Relaxed point defects in MgSiAl2In4P8 (P2)

Each is one defect in a periodic cell, named by the atoms that it adds and removes. Nearby atoms may have rearranged, and its site needn't be the most stable one. Unless it was free, the lattice is the bulk crystal's, which may come from another functional.

Mg in place of one P atom (Al8In16Mg5P31Si4, charge -1), loosely relaxed in r2SCAN+rVV10:
64
Lattice="-11.4029 0 -0.0158 -5.6774 0 -11.3018 -5.7014 -11.3701 -0.0079" pbc="T T T"
In -14.351 -2.989 -11.283
Mg -17.061 0.001 -11.295
In -17.888 -6.131 -10.506
P -21.178 -9.73 -10.155
P -15.39 -9.952 -10.124
P -12.989 -7.128 -9.985
P -12.752 -1.508 -9.912
P -10.044 -4.225 -9.782
P -6.934 -1.538 -9.831
P -15.816 -4.471 -9.727
Mg -19.52 -8.141 -8.969
In -16.724 -8.28 -8.778
Al -8.414 -5.367 -8.563
In -11.41 -8.499 -8.53
Al -14.239 -5.683 -8.49
Al -17.021 -2.888 -8.462
Al -11.427 -2.818 -8.515
In -8.459 -0.082 -8.466
In -14.232 -0.026 -8.536
P -12.799 -4.279 -7.257
P -18.575 -9.666 -7.082
P -9.708 -7.046 -7.116
P -7.083 -4.168 -7.085
P -10.101 -1.473 -7.14
P -4.351 -1.429 -7.115
P -12.871 -9.831 -6.919
P -15.376 -7.125 -6.947
Mg -17.152 -11.335 -5.742
Si -8.518 -8.447 -5.7
In -17.083 -5.693 -5.67
In -11.413 -5.662 -5.69
In -14.229 -2.831 -5.665
Mg -11.372 -11.35 -5.625
Si -14.174 -8.506 -5.634
In -8.61 -2.814 -5.571
P -15.552 -9.866 -4.48
P -9.798 -9.801 -4.447
P -12.93 -7.153 -4.287
P -7.324 -7.112 -4.311
P -12.643 -1.536 -4.167
P -6.99 -1.488 -4.176
P -10.012 -4.359 -4.058
P -4.26 -4.306 -4.098
In -17.117 -8.559 -2.953
Al -14.229 -5.695 -2.851
In -8.6 -0.091 -2.861
In -11.296 -8.517 -2.801
Al -5.707 -2.902 -2.831
In -2.815 -0.04 -2.848
Al -8.626 -5.781 -2.749
Al -11.454 -3.011 -2.722
P -7.141 -4.342 -1.583
P -15.57 -7.147 -1.526
P -10.135 -1.538 -1.466
P -4.389 -1.492 -1.503
P -12.938 -9.906 -1.412
P -12.786 -4.541 -1.395
P -7.17 -9.85 -1.309
P -9.9 -7.113 -1.194
Si -14.118 -8.377 -0.285
Si -8.517 -8.524 -0.081
In -2.823 -2.869 -0.058
Mg -11.412 -11.362 -0.045
In -5.683 -5.705 -0.044

Mg in place of one P atom (Al8In16Mg5P31Si4, charge -3), loosely relaxed in r2SCAN+rVV10:
64
Lattice="-11.4029 0 -0.0158 -5.6774 0 -11.3018 -5.7014 -11.3701 -0.0079" pbc="T T T"
In -14.287 -2.917 -11.28
Mg -5.691 -0.034 -11.259
In -17.734 -6.142 -10.878
P -15.385 -9.88 -10.15
P -21.286 -9.825 -10.085
P -12.962 -7.124 -9.987
P -12.713 -1.46 -9.856
P -15.743 -4.412 -9.799
P -6.972 -1.564 -9.826
P -9.989 -4.271 -9.74
In -16.914 -8.195 -8.932
Mg -19.658 -8.329 -8.795
Al -8.316 -5.621 -8.712
In -11.443 -8.546 -8.493
Al -14.236 -5.668 -8.521
Al -17.037 -2.944 -8.497
Al -11.394 -2.836 -8.506
In -14.313 -0.072 -8.482
In -8.487 -0.042 -8.502
P -12.782 -4.295 -7.243
P -7.108 -4.265 -7.183
P -10.091 -1.456 -7.138
P -4.416 -1.509 -7.084
P -15.404 -7.15 -7.028
P -9.775 -7.094 -7.015
P -18.692 -9.768 -6.933
P -12.916 -9.844 -6.886
Mg -17.137 -11.313 -5.73
In -17.086 -5.729 -5.734
In -14.236 -2.859 -5.661
In -8.557 -2.843 -5.653
Mg -11.378 -11.35 -5.619
Si -14.211 -8.479 -5.647
Si -8.592 -8.498 -5.618
In -11.413 -5.686 -5.64
P -15.559 -9.832 -4.457
P -9.883 -9.809 -4.345
P -12.98 -7.143 -4.262
P -7.305 -7.127 -4.318
P -12.671 -1.484 -4.21
P -7.003 -1.488 -4.183
P -9.975 -4.321 -4.081
P -4.296 -4.33 -4.115
In -17.069 -8.504 -2.893
Al -14.245 -5.67 -2.839
Al -8.551 -5.743 -2.797
Al -11.424 -2.914 -2.803
Al -5.696 -2.884 -2.842
In -8.564 -0.027 -2.842
In -2.826 -0.025 -2.829
In -11.352 -8.489 -2.728
P -7.101 -4.313 -1.576
P -12.762 -4.392 -1.549
P -10.107 -1.496 -1.481
P -4.391 -1.491 -1.485
P -15.485 -7.138 -1.428
P -12.952 -9.867 -1.321
P -7.146 -9.845 -1.314
P -9.794 -7.068 -1.28
Si -8.484 -8.492 -0.109
Si -13.958 -8.255 -0.082
In -2.827 -2.903 -0.058
Mg -11.39 -11.33 -0.026
In -5.649 -5.689 -0.026

Mg in place of one P atom (Al8In16Mg5P31Si4, charge +2, atomic moments summing to 0.5 μB), loosely relaxed in r2SCAN+rVV10:
64
Lattice="-11.4029 0 -0.0158 -5.6774 0 -11.3018 -5.7014 -11.3701 -0.0079" pbc="T T T"
Mg -5.981 -0.111 -10.998
P -21.301 -9.856 -10.095
P -15.578 -9.732 -10.123
P -18.7 -7.154 -9.993
P -12.938 -7.148 -9.986
P -12.673 -1.463 -9.871
P -15.57 -4.423 -9.85
P -9.942 -4.308 -9.794
In -13.928 -11.083 -8.759
Mg -8.215 -2.577 -8.783
In -19.907 -11.338 -8.55
In -17.087 -8.497 -8.494
In -11.325 -8.491 -8.477
Al -8.535 -5.754 -8.53
Al -14.148 -5.746 -8.509
Al -11.378 -2.85 -8.527
Al -16.706 -3.186 -8.308
P -12.764 -4.291 -7.262
P -9.887 -1.403 -7.329
P -7.087 -4.315 -7.238
P -4.401 -1.431 -7.163
P -15.463 -7.115 -7.041
P -9.751 -7.097 -7.007
P -18.61 -9.817 -6.943
P -12.877 -9.739 -6.878
Mg -16.989 -11.343 -5.786
Si -8.519 -8.48 -5.674
In -11.386 -5.662 -5.667
In -14.193 -2.823 -5.694
Mg -11.439 -11.356 -5.637
Si -14.242 -8.458 -5.645
In -17.038 -5.734 -5.613
In -8.527 -2.762 -5.579
P -9.846 -9.816 -4.452
P -15.559 -9.817 -4.424
P -12.983 -7.109 -4.318
P -7.287 -7.137 -4.297
P -12.614 -1.446 -4.278
P -9.955 -4.28 -4.126
P -4.265 -4.264 -4.116
P -7.043 -1.403 -4.086
In -8.484 -11.343 -2.921
In -11.406 -8.547 -2.866
Al -14.265 -5.711 -2.887
Al -8.527 -5.672 -2.867
Al -11.372 -2.849 -2.868
In -17.103 -8.564 -2.83
Al -5.689 -2.853 -2.847
In -14.371 -11.358 -2.726
P -12.746 -4.377 -1.691
P -7.101 -4.28 -1.602
P -4.351 -1.429 -1.553
P -15.496 -7.133 -1.405
P -9.78 -7.123 -1.442
P -12.939 -9.824 -1.261
P -10.268 -1.452 -1.337
P -7.231 -9.858 -1.233
In -2.761 -2.862 -0.256
Si -8.55 -8.452 -0.068
In -11.414 -5.751 -0.066
In -5.713 -5.696 -0.073
In -8.538 -2.804 -0.062
Mg -11.367 -11.355 -0.041
Si -14.285 -8.513 -0.038

Mg in place of one P atom (Al8In16Mg5P31Si4, charge +4, atomic moments summing to 0.3 μB), relaxed in r2SCAN+rVV10:
64
Lattice="-11.4029 0 -0.0158 -5.6774 0 -11.3018 -5.7014 -11.3701 -0.0079" pbc="T T T"
P -15.594 -9.733 -10.162
P -21.229 -9.817 -10.067
P -18.679 -7.133 -10.011
P -12.923 -7.144 -9.976
P -12.662 -1.457 -9.87
P -15.563 -4.404 -9.842
P -9.942 -4.311 -9.772
Mg -8.304 -2.616 -8.716
In -19.88 -11.349 -8.534
In -17.113 -8.472 -8.497
In -11.316 -8.486 -8.496
Al -8.506 -5.774 -8.518
Al -14.153 -5.744 -8.509
Al -11.437 -2.871 -8.529
In -14.421 -10.942 -8.353
Al -16.671 -3.202 -8.257
P -12.775 -4.309 -7.25
P -7.082 -4.314 -7.231
P -9.967 -1.498 -7.204
P -4.387 -1.419 -7.171
P -15.452 -7.129 -7.053
P -9.753 -7.105 -7.018
P -18.599 -9.816 -6.945
P -12.835 -9.749 -6.865
Mg -17.04 -11.311 -5.708
Si -8.512 -8.479 -5.684
In -11.372 -5.671 -5.678
In -14.203 -2.831 -5.7
Si -14.227 -8.449 -5.639
In -17.013 -5.754 -5.609
Mg -5.695 -0.006 -5.621
In -8.492 -2.832 -5.497
P -9.844 -9.802 -4.464
P -15.534 -9.814 -4.427
P -12.957 -7.112 -4.324
P -7.287 -7.13 -4.313
P -12.635 -1.469 -4.271
P -9.972 -4.321 -4.098
P -4.254 -4.27 -4.119
P -7.015 -1.406 -4.106
In -8.486 -11.338 -2.955
In -17.086 -8.535 -2.864
In -11.383 -8.54 -2.866
Al -14.246 -5.717 -2.902
Al -8.518 -5.692 -2.853
Al -11.381 -2.859 -2.883
Al -5.695 -2.868 -2.868
In -14.32 -11.351 -2.761
P -12.746 -4.364 -1.663
P -7.089 -4.287 -1.606
P -4.395 -1.379 -1.59
P -15.48 -7.128 -1.415
P -9.772 -7.128 -1.421
P -10.17 -1.513 -1.413
P -12.931 -9.808 -1.28
P -7.25 -9.828 -1.281
In -3.012 -3.012 -0.397
Mg -11.41 -11.348 -0.054
Si -14.253 -8.489 -0.055
Si -8.516 -8.437 -0.059
In -11.387 -5.736 -0.056
In -5.715 -5.72 -0.1
Mg -5.681 -11.27 -0.039
In -8.5 -2.826 -0.049

Mg in place of one P atom (Al8In16Mg5P31Si4, charge -2, atomic moments summing to 0.4 μB), loosely relaxed in r2SCAN+rVV10:
64
Lattice="-11.4029 0 -0.0158 -5.6774 0 -11.3018 -5.7014 -11.3701 -0.0079" pbc="T T T"
In -14.323 -2.957 -11.272
Mg -5.676 -0.018 -11.278
In -17.873 -6.177 -10.649
P -15.381 -9.922 -10.123
P -21.226 -9.776 -10.131
P -12.977 -7.124 -9.985
P -12.724 -1.482 -9.887
P -15.78 -4.45 -9.765
P -10.017 -4.243 -9.77
P -6.946 -1.553 -9.833
Mg -19.557 -8.215 -8.904
In -16.794 -8.261 -8.809
Al -8.379 -5.476 -8.621
In -11.418 -8.512 -8.518
Al -14.232 -5.662 -8.505
Al -17.017 -2.915 -8.485
Al -11.406 -2.825 -8.511
In -8.461 -0.073 -8.479
In -14.254 -0.041 -8.513
P -12.783 -4.283 -7.246
P -9.737 -7.064 -7.071
P -7.087 -4.213 -7.132
P -10.091 -1.466 -7.138
P -4.378 -1.456 -7.109
P -18.622 -9.711 -7.008
P -15.379 -7.13 -6.98
P -12.884 -9.832 -6.909
Mg -17.143 -11.326 -5.738
Si -8.548 -8.466 -5.663
In -17.083 -5.707 -5.696
In -11.408 -5.676 -5.664
In -14.232 -2.837 -5.667
Mg -11.375 -11.349 -5.623
Si -14.186 -8.493 -5.64
In -8.583 -2.836 -5.609
P -15.554 -9.851 -4.473
P -9.84 -9.799 -4.402
P -12.953 -7.148 -4.274
P -7.32 -7.113 -4.313
P -12.658 -1.502 -4.191
P -6.997 -1.489 -4.182
P -9.993 -4.341 -4.066
P -4.278 -4.31 -4.106
In -17.103 -8.537 -2.934
Al -14.233 -5.675 -2.851
In -8.591 -0.072 -2.856
In -11.323 -8.498 -2.766
Al -8.602 -5.765 -2.758
Al -11.453 -2.967 -2.767
Al -5.705 -2.891 -2.833
In -2.824 -0.029 -2.842
P -7.125 -4.328 -1.577
P -15.538 -7.144 -1.492
P -12.767 -4.473 -1.475
P -10.124 -1.527 -1.475
P -4.392 -1.487 -1.494
P -12.947 -9.896 -1.377
P -7.165 -9.844 -1.309
P -9.868 -7.087 -1.215
Si -14.091 -8.361 -0.206
Si -8.507 -8.505 -0.09
In -2.817 -2.887 -0.07
Mg -11.397 -11.338 -0.031
In -5.669 -5.699 -0.037

Si in place of one Mg atom (Al8In16Mg3P32Si5, charge +2), relaxed in r2SCAN+rVV10:
64
Lattice="-11.4029 0 -0.0158 -5.6774 0 -11.3018 -5.7014 -11.3701 -0.0079" pbc="T T T"
Si -11.384 -11.337 -11.308
Si -14.172 -8.534 -11.256
In -14.25 -2.845 -11.272
P -21.364 -9.958 -10.116
P -15.533 -9.838 -10.063
P -18.745 -7.208 -9.974
P -12.946 -7.133 -9.951
P -6.874 -1.347 -9.939
P -15.684 -4.359 -9.77
P -9.932 -4.288 -9.763
P -12.692 -1.479 -9.838
In -14.212 -11.337 -8.479
In -17.095 -8.546 -8.493
In -11.415 -8.532 -8.45
Al -14.223 -5.714 -8.49
Al -8.539 -5.716 -8.503
Al -17.038 -2.878 -8.521
Al -11.369 -2.877 -8.504
In -14.26 -0.093 -8.449
P -7.111 -4.291 -7.271
P -12.782 -4.318 -7.25
P -10.036 -1.486 -7.181
P -4.417 -1.513 -7.08
P -18.659 -9.844 -6.95
P -15.488 -7.138 -7.04
P -9.783 -7.14 -7.017
P -12.909 -9.835 -6.872
Si -14.24 -8.474 -5.667
Si -8.542 -8.502 -5.659
In -17.094 -5.667 -5.699
In -14.238 -2.896 -5.671
In -8.54 -2.851 -5.664
Mg -11.382 -0.007 -5.727
In -11.385 -5.664 -5.649
Mg -5.696 -0.009 -5.589
P -15.574 -9.827 -4.461
P -9.825 -9.841 -4.382
P -12.988 -7.13 -4.307
P -7.295 -7.133 -4.311
P -12.668 -1.507 -4.236
P -9.974 -4.289 -4.056
P -4.299 -4.32 -4.077
P -7.054 -1.484 -4.137
In -14.276 -11.33 -2.852
In -17.073 -8.527 -2.891
Al -14.254 -5.711 -2.857
In -2.825 -0.091 -2.865
In -11.391 -8.54 -2.846
Al -8.542 -5.71 -2.829
Al -11.444 -2.868 -2.814
Al -5.71 -2.873 -2.822
P -12.793 -4.356 -1.574
P -7.147 -4.282 -1.567
P -4.392 -1.478 -1.479
P -9.729 -7.21 -1.369
P -15.529 -7.135 -1.394
P -10.211 -1.335 -1.377
P -12.945 -9.836 -1.272
P -7.113 -9.955 -1.214
Si -14.311 -8.534 -0.075
In -2.828 -2.85 -0.061
Mg -11.404 -11.366 -0.015
In -11.401 -5.783 -0.022
In -5.701 -5.643 -0.017

In in place of one P atom (Al8In17Mg4P31Si4, charge -2), loosely relaxed in r2SCAN+rVV10:
64
Lattice="-11.4029 0 -0.0158 -5.6774 0 -11.3018 -5.7014 -11.3701 -0.0079" pbc="T T T"
In -11.354 -5.707 -11.308
P -21.361 -9.919 -10.111
P -15.456 -9.865 -10.068
P -12.967 -7.142 -9.965
In -18.761 -7.092 -9.942
P -15.583 -4.28 -9.773
P -6.986 -1.567 -9.84
P -12.683 -1.4 -9.823
P -10.051 -4.264 -9.714
In -19.971 -11.334 -8.495
In -17.038 -8.533 -8.477
In -11.368 -8.532 -8.503
Al -14.213 -5.705 -8.499
Al -17.055 -2.914 -8.507
Al -11.431 -2.826 -8.48
In -8.49 -0.054 -8.494
Al -8.627 -5.603 -8.372
P -12.797 -4.312 -7.211
P -7.102 -4.253 -7.174
P -10.078 -1.474 -7.127
P -4.389 -1.487 -7.135
P -15.413 -7.158 -7.003
P -9.85 -7.127 -6.963
P -18.66 -9.85 -6.871
P -12.901 -9.833 -6.914
Mg -17.108 -11.355 -5.688
Mg -11.372 -11.362 -5.664
Si -8.569 -8.497 -5.66
In -17.068 -5.699 -5.724
In -14.254 -2.847 -5.668
Si -14.203 -8.493 -5.644
In -11.43 -5.7 -5.605
In -8.53 -2.827 -5.639
P -15.556 -9.835 -4.452
P -9.874 -9.821 -4.386
P -7.3 -7.119 -4.364
P -12.996 -7.159 -4.243
P -12.694 -1.479 -4.212
P -6.962 -1.493 -4.187
P -9.969 -4.319 -4.091
P -4.273 -4.343 -4.09
In -5.737 -8.527 -2.909
Al -8.507 -5.711 -2.858
Al -11.413 -2.886 -2.863
In -8.558 -0.058 -2.889
In -11.4 -8.547 -2.771
Al -14.257 -5.728 -2.815
Al -5.676 -2.894 -2.832
In -2.86 -0.041 -2.837
P -12.787 -4.319 -1.628
P -7.091 -4.316 -1.574
P -10.097 -1.508 -1.515
P -4.387 -1.512 -1.46
P -15.57 -7.191 -1.443
P -9.71 -7.15 -1.412
P -12.984 -9.929 -1.326
P -7.215 -9.85 -1.302
Si -14.344 -8.607 -0.103
Mg -11.369 -11.33 -0.019
Si -8.512 -8.518 -0.028
In -11.317 -5.689 -0.046
In -2.847 -2.933 -0.008
In -8.505 -2.802 -0.014
Mg -0.063 -0.077 -0.034

In in place of one P atom (Al8In17Mg4P31Si4, charge -1, atomic moments summing to 0.5 μB), loosely relaxed in r2SCAN+rVV10:
64
Lattice="-11.4029 0 -0.0158 -5.6774 0 -11.3018 -5.7014 -11.3701 -0.0079" pbc="T T T"
Mg -17.064 -11.318 -11.308
P -21.369 -9.938 -10.11
P -15.536 -9.798 -10.038
In -18.678 -7.143 -10.009
P -12.978 -7.14 -9.964
P -15.581 -4.258 -9.775
P -7.008 -1.542 -9.833
P -12.655 -1.441 -9.83
P -9.981 -4.336 -9.737
In -19.953 -11.368 -8.514
In -11.398 -8.563 -8.514
Al -14.218 -5.697 -8.504
Al -17.05 -2.887 -8.519
Al -11.391 -2.874 -8.493
In -8.53 -0.023 -8.504
In -17.062 -8.519 -8.326
Al -8.607 -5.616 -8.297
P -12.786 -4.319 -7.226
P -7.059 -4.271 -7.179
P -10.072 -1.496 -7.143
P -4.381 -1.484 -7.134
P -9.833 -7.173 -6.988
P -15.399 -7.13 -6.972
P -12.921 -9.838 -6.908
P -18.667 -9.89 -6.848
Mg -11.373 -11.36 -5.671
In -17.051 -5.691 -5.675
In -14.235 -2.841 -5.68
Mg -11.377 -0.012 -5.676
Si -14.202 -8.495 -5.629
Si -8.568 -8.519 -5.644
In -11.413 -5.703 -5.634
In -8.521 -2.826 -5.649
P -15.556 -9.84 -4.442
P -9.884 -9.826 -4.374
P -7.303 -7.13 -4.361
P -12.978 -7.151 -4.257
P -12.693 -1.472 -4.211
P -6.959 -1.492 -4.19
P -9.962 -4.322 -4.115
P -4.254 -4.318 -4.082
In -5.763 -8.554 -2.904
Al -8.509 -5.708 -2.868
Al -11.4 -2.88 -2.884
In -8.55 -0.055 -2.88
In -11.407 -8.539 -2.769
Al -14.248 -5.724 -2.827
Al -5.673 -2.886 -2.827
In -2.867 -0.047 -2.832
P -12.794 -4.292 -1.646
P -7.092 -4.315 -1.585
P -15.595 -7.183 -1.472
P -10.094 -1.507 -1.521
P -9.727 -7.129 -1.413
P -4.403 -1.495 -1.448
P -12.994 -9.9 -1.303
P -7.253 -9.847 -1.279
Si -14.419 -8.598 -0.119
In -11.3 -5.609 -0.085
Si -8.548 -8.495 -0.017
In -5.696 -5.717 -0.025
In -2.842 -2.907 -0.02
In -8.498 -2.8 -0.031
Mg -0.076 -0.083 -0.048

In in place of one Mg atom (Al8In17Mg3P32Si4, charge +1), relaxed in r2SCAN+rVV10:
64
Lattice="-11.4029 0 -0.0158 -5.6774 0 -11.3018 -5.7014 -11.3701 -0.0079" pbc="T T T"
Si -14.224 -8.497 -11.298
In -14.208 -2.869 -11.295
In -5.686 -0.006 -11.298
P -15.541 -9.831 -10.068
P -21.237 -9.831 -10.03
P -18.693 -7.151 -9.972
P -12.976 -7.141 -9.959
P -15.666 -4.334 -9.758
P -12.676 -1.488 -9.84
P -7.017 -1.506 -9.807
P -9.969 -4.327 -9.748
In -17.091 -8.538 -8.496
In -11.4 -8.514 -8.458
Al -14.228 -5.714 -8.491
Al -8.534 -5.715 -8.496
Al -17.059 -2.901 -8.49
Al -11.38 -2.887 -8.491
In -14.214 -0.057 -8.456
In -8.561 0 -8.451
P -12.798 -4.319 -7.241
P -7.105 -4.317 -7.241
P -10.09 -1.497 -7.129
P -4.391 -1.495 -7.117
P -15.485 -7.142 -7.035
P -9.778 -7.132 -7.014
P -18.626 -9.832 -6.918
P -12.924 -9.829 -6.903
Mg -17.09 -11.369 -5.673
Si -14.239 -8.484 -5.667
Si -8.539 -8.493 -5.659
In -17.09 -5.681 -5.687
In -11.391 -5.68 -5.665
In -14.24 -2.869 -5.672
In -8.538 -2.856 -5.664
Mg -5.69 0 -5.651
P -15.554 -9.827 -4.43
P -9.856 -9.828 -4.418
P -12.989 -7.136 -4.311
P -7.296 -7.125 -4.314
P -12.696 -1.49 -4.199
P -6.998 -1.493 -4.186
P -9.978 -4.321 -4.088
P -4.284 -4.323 -4.088
In -14.226 -11.367 -2.867
In -17.081 -8.509 -2.883
Al -14.248 -5.712 -2.859
Al -11.421 -2.895 -2.85
In -2.875 -0.054 -2.858
In -11.395 -8.536 -2.845
Al -8.544 -5.711 -2.835
Al -5.7 -2.886 -2.835
P -12.815 -4.33 -1.586
P -7.114 -4.319 -1.578
P -10.073 -1.496 -1.505
P -4.409 -1.489 -1.476
P -9.785 -7.152 -1.37
P -15.497 -7.142 -1.384
P -12.935 -9.832 -1.266
P -7.239 -9.826 -1.306
Mg -11.401 -11.364 -0.015
Si -14.257 -8.5 -0.036
In -11.403 -5.704 -0.022
In -5.702 -5.69 -0.017
In -2.873 -2.875 -0.032

In in place of one Si atom (Al8In17Mg4P32Si3, charge -1), relaxed in r2SCAN+rVV10:
64
Lattice="-11.4029 0 -0.0158 -5.6774 0 -11.3018 -5.7014 -11.3701 -0.0079" pbc="T T T"
In -17.041 -5.671 -11.301
Mg -5.742 -0.04 -11.293
P -15.533 -9.824 -10.054
P -12.982 -7.138 -9.958
P -10.003 -9.992 -9.907
P -18.562 -7.033 -9.844
P -15.63 -4.281 -9.755
P -12.673 -1.462 -9.827
P -7.023 -1.54 -9.828
P -9.984 -4.351 -9.741
In -11.427 -8.565 -8.452
In -17.046 -8.505 -8.47
Al -14.224 -5.699 -8.499
Al -8.504 -5.69 -8.466
Al -17.079 -2.884 -8.489
Al -11.382 -2.885 -8.499
In -8.534 -0.033 -8.472
In -14.255 -0.045 -8.447
P -12.788 -4.319 -7.236
P -7.104 -4.293 -7.208
P -10.103 -1.49 -7.129
P -4.387 -1.514 -7.094
P -15.455 -7.124 -7.002
P -9.787 -7.141 -7.04
P -18.604 -9.82 -6.936
P -12.959 -9.832 -6.871
Mg -17.091 -11.353 -5.668
Mg -11.388 -11.365 -5.663
Si -8.528 -8.486 -5.695
In -17.09 -5.675 -5.68
In -11.39 -5.704 -5.672
In -14.232 -2.856 -5.673
In -8.553 -2.859 -5.667
Si -14.252 -8.488 -5.629
P -9.818 -9.829 -4.452
P -15.574 -9.821 -4.401
P -12.984 -7.139 -4.298
P -7.318 -7.118 -4.336
P -12.687 -1.49 -4.199
P -6.997 -1.516 -4.222
P -9.994 -4.324 -4.1
P -4.273 -4.299 -4.117
In -11.359 -8.566 -2.875
In -5.739 -8.504 -2.863
Al -14.269 -5.692 -2.877
Al -5.7 -2.887 -2.85
In -8.519 -0.045 -2.874
Al -8.553 -5.702 -2.842
Al -11.401 -2.886 -2.836
In -2.848 -0.032 -2.832
P -12.796 -4.351 -1.596
P -7.152 -4.277 -1.586
P -15.619 -7.03 -1.512
P -10.115 -1.46 -1.508
P -4.364 -1.543 -1.487
P -12.774 -9.991 -1.407
P -9.79 -7.143 -1.376
P -7.241 -9.826 -1.268
In -14.261 -8.546 -0.021
Si -8.549 -8.494 -0.011
In -5.74 -5.666 -0.042
In -2.849 -2.924 -0.012
In -8.553 -2.785 -0.022
Mg -5.629 -0.041 -0.014
